Relaxed structures: F-43m BeTe(110) on Pnnm RuAs2(010)

3 cells of BeTe(110) on 4 of RuAs2(010), with [001] along [100]; the film is strained by −0.1% and −3.9% in the plane and +1.6% along its normal. The learned potential PET-MAD placed the film on the substrate, for up to three pairs of terminations. DFT then relaxed up to 6 Å on each side of the interface, with the rest of the substrate held and the rest of the film rigid, and the same atoms of each slab alone.

The interface (64 As, 30 Be, 32 Ru and 30 Te atoms), relaxed in r2SCAN+rVV10:
156
Lattice="0 5.4274 0 -11.9666 0 0 0 0 57.6" pbc="T T F"
As -11.964 4.524 7.064
As -8.973 4.524 7.064
As -5.981 4.524 7.064
As -2.989 4.524 7.064
Ru -10.47 2.789 8.007
Ru -7.478 2.789 8.007
Ru -4.487 2.789 8.007
Ru -1.495 2.789 8.007
As -11.96 0.959 8.72
As -8.968 0.959 8.72
As -5.976 0.959 8.72
As -2.985 0.959 8.72
As -10.465 3.649 10.189
As -7.473 3.649 10.189
As -4.481 3.649 10.189
As -1.49 3.649 10.189
Ru -11.96 0.01 11.002
Ru -8.969 0.01 11.002
Ru -5.977 0.01 11.002
Ru -2.985 0.01 11.002
As -10.465 1.773 11.831
As -7.473 1.773 11.831
As -4.481 1.773 11.831
As -1.49 1.773 11.831
As -8.975 4.502 13.261
As -5.983 4.502 13.261
As -2.992 4.502 13.261
As 0 4.502 13.261
Ru -10.471 2.714 14.088
Ru -7.479 2.714 14.088
Ru -4.487 2.714 14.088
Ru -1.496 2.714 14.088
As -8.975 0.925 14.915
As -5.983 0.925 14.915
As -2.992 0.925 14.915
As 0 0.925 14.915
As -10.471 3.639 16.358
As -7.479 3.639 16.358
As -4.487 3.639 16.358
As -1.496 3.639 16.358
Ru -8.975 0 17.185
Ru -5.983 0 17.185
Ru -2.992 0 17.185
Ru 0 0 17.185
As -10.471 1.789 18.012
As -7.479 1.789 18.012
As -4.487 1.789 18.012
As -1.496 1.789 18.012
As -8.975 4.502 19.454
As -5.983 4.502 19.454
As -2.992 4.502 19.454
As 0 4.502 19.454
Ru -10.471 2.714 20.281
Ru -7.479 2.714 20.281
Ru -4.487 2.714 20.281
Ru -1.496 2.714 20.281
As -8.975 0.925 21.108
As -5.983 0.925 21.108
As -2.992 0.925 21.108
As 0 0.925 21.108
As -10.471 3.639 22.55
As -7.479 3.639 22.55
As -4.487 3.639 22.55
As -1.496 3.639 22.55
Ru -8.975 0 23.377
Ru -5.983 0 23.377
Ru -2.992 0 23.377
Ru 0 0 23.377
As -10.471 1.789 24.204
As -7.479 1.789 24.204
As -4.487 1.789 24.204
As -1.496 1.789 24.204
As -8.976 4.459 25.608
As -5.977 4.5 25.648
As -0.008 4.5 25.649
As -2.992 4.517 25.674
Ru -10.489 2.704 26.446
Ru -7.462 2.704 26.445
Ru -4.481 2.729 26.49
Ru -1.504 2.729 26.49
As -8.976 0.904 27.213
As -5.968 0.93 27.31
As -0.017 0.93 27.31
As -2.993 0.949 27.355
As -10.476 3.629 28.68
As -7.477 3.628 28.679
As -4.507 3.689 28.778
As -1.479 3.689 28.778
Ru -8.976 5.42 29.348
Ru -11.884 0.068 29.538
Ru -6.069 0.068 29.537
Ru -2.994 0.1 29.629
As -10.336 1.799 30.319
As -7.617 1.799 30.319
As -4.585 1.83 30.405
As -1.403 1.83 30.405
Be -8.981 3.024 32.015
Te -11.101 4.493 32.113
Te -6.859 4.493 32.112
Te -2.996 4.505 32.194
Be -4.89 3.041 32.267
Be -1.103 3.041 32.268
Be -10.997 0.406 34.143
Be -6.964 0.406 34.142
Te -8.98 1.771 34.108
Be -2.997 0.393 34.227
Te -4.977 1.752 34.261
Te -1.017 1.752 34.261
Be -8.98 3.097 36.173
Be -5.002 3.128 36.233
Be -0.993 3.128 36.233
Te -10.961 4.484 36.183
Te -7 4.484 36.183
Te -2.997 4.466 36.226
Be -10.975 0.398 38.224
Be -6.986 0.398 38.224
Be -2.997 0.398 38.224
Te -8.98 1.766 38.223
Te -4.992 1.766 38.223
Te -1.003 1.766 38.223
Be -8.98 3.112 40.251
Be -4.992 3.112 40.251
Be -1.003 3.112 40.251
Te -10.975 4.48 40.251
Te -6.986 4.48 40.251
Te -2.997 4.48 40.251
Be -10.975 0.398 42.278
Be -6.986 0.398 42.278
Be -2.997 0.398 42.278
Te -8.98 1.766 42.278
Te -4.992 1.766 42.278
Te -1.003 1.766 42.278
Be -8.98 3.112 44.305
Be -4.992 3.112 44.305
Be -1.003 3.112 44.305
Te -10.975 4.48 44.305
Te -6.986 4.48 44.305
Te -2.997 4.48 44.305
Be -10.974 0.411 46.298
Be -6.985 0.411 46.298
Be -2.996 0.411 46.298
Te -8.979 1.779 46.336
Te -4.99 1.779 46.336
Te -1.001 1.779 46.336
Te -10.973 4.487 48.314
Te -6.984 4.487 48.314
Te -2.995 4.487 48.314
Be -8.979 3.098 48.419
Be -4.99 3.098 48.419
Be -1.001 3.098 48.419
Be -10.971 0.819 49.897
Be -6.982 0.819 49.897
Be -2.993 0.819 49.897
Te -8.976 1.905 50.555
Te -4.987 1.905 50.555
Te -0.999 1.905 50.555

The strained slab of F-43m BeTe(110) alone (30 Be and 30 Te atoms), relaxed in r2SCAN+rVV10:
60
Lattice="0 5.4274 0 -11.9666 0 0 0 0 32" pbc="T T F"
Te -10.977 4.589 6.71
Te -6.99 4.592 6.708
Te -3 4.59 6.709
Be -8.984 3.506 7.369
Be -4.997 3.508 7.369
Be -1.007 3.507 7.368
Be -10.975 0.355 8.844
Be -6.986 0.356 8.844
Be -2.999 0.357 8.843
Te -8.981 1.744 8.948
Te -4.993 1.747 8.947
Te -1.003 1.742 8.946
Te -10.976 4.46 10.929
Te -6.986 4.462 10.929
Te -2.999 4.463 10.928
Be -8.981 3.093 10.965
Be -4.993 3.093 10.966
Be -1.006 3.092 10.964
Be -10.978 0.367 12.96
Be -6.989 0.367 12.96
Be -3 0.367 12.96
Te -8.984 1.735 12.96
Te -4.995 1.735 12.96
Te -1.006 1.735 12.96
Be -8.984 3.08 14.988
Be -4.995 3.08 14.988
Be -1.006 3.08 14.988
Te -10.978 4.449 14.987
Te -6.989 4.449 14.987
Te -3 4.449 14.987
Be -10.978 0.367 17.015
Be -6.989 0.367 17.015
Be -3 0.367 17.015
Te -8.984 1.735 17.015
Te -4.995 1.735 17.015
Te -1.006 1.735 17.015
Be -8.984 3.08 19.042
Be -4.995 3.08 19.042
Be -1.006 3.08 19.042
Te -10.978 4.449 19.042
Te -6.989 4.449 19.042
Te -3 4.449 19.042
Be -10.977 0.38 21.034
Be -6.988 0.38 21.034
Be -2.999 0.38 21.034
Te -8.982 1.748 21.073
Te -4.993 1.748 21.073
Te -1.005 1.748 21.073
Te -10.976 4.455 23.051
Te -6.987 4.455 23.051
Te -2.998 4.455 23.051
Be -8.982 3.066 23.156
Be -4.993 3.066 23.156
Be -1.004 3.066 23.156
Be -10.974 0.788 24.634
Be -6.985 0.788 24.634
Be -2.996 0.788 24.634
Te -8.979 1.874 25.292
Te -4.991 1.874 25.292
Te -1.002 1.874 25.292
